Relaxed point defects in CdZnTe2 (P-4m2)

Each is one defect in a periodic cell, named by the atoms that it adds and removes. Nearby atoms may have rearranged, and its site needn't be the most stable one. Unless it was free, the lattice is the bulk crystal's, which may come from another functional.

Sb in place of one Te atom (Cd12SbTe23Zn12, charge +3), relaxed in r2SCAN+rVV10:
48
Lattice="-4.4362 -8.8724 -6.3464 4.4362 -8.8724 6.3464 -8.8724 4.4362 6.3464" pbc="T T T"
Sb -4.29 -7.818 -4.157
Zn -2.286 -11.029 -3.247
Zn -6.63 -6.991 -3.022
Te -2.554 -8.622 -1.948
Te -6.541 -4.601 -1.834
Te -2.323 -4.31 -1.78
Te -2.341 -13.201 -1.742
Te -6.902 -9.027 -1.43
Cd -8.715 -4.516 -0.07
Cd -4.6 -8.831 0.105
Cd -4.501 -4.458 0.05
Te -8.679 -2.202 1.538
Te -4.391 -11.085 1.703
Te -0.014 -11.061 1.733
Te -4.429 -2.248 1.74
Te -8.918 -6.582 1.78
Te -4.469 -6.627 1.776
Te -0.064 -6.376 1.778
Te -0.205 -1.88 1.815
Zn -6.64 -11.083 3.079
Zn -2.246 -11.171 3.205
Zn -6.678 -6.671 3.208
Zn -2.283 -6.67 3.232
Zn 2.207 -6.575 3.198
Zn -6.613 -2.177 3.177
Zn -10.464 -1.99 3.303
Zn -2.406 -2.268 3.391
Te -6.387 -13.337 4.446
Te -6.58 -8.916 4.602
Te -2.156 -8.924 4.584
Te 2.169 -8.821 4.608
Te -6.761 -4.403 4.609
Te -6.676 0.049 4.607
Te -2.25 -4.501 4.716
Cd -8.869 -8.341 5.944
Cd -8.934 0.079 6.182
Cd -4.354 -8.767 6.291
Cd -4.525 -4.399 6.326
Cd -0.022 -8.935 6.368
Cd -0.045 -4.464 6.433
Cd -4.693 0.01 6.565
Cd -8.587 -4.247 6.657
Te 0.169 -6.734 8.038
Te -4.365 -6.615 8.031
Te -4.489 -2.256 8.127
Zn -2.092 -6.699 9.394
Zn -6.572 -6.557 9.424
Cd -4.252 -4.557 12.159
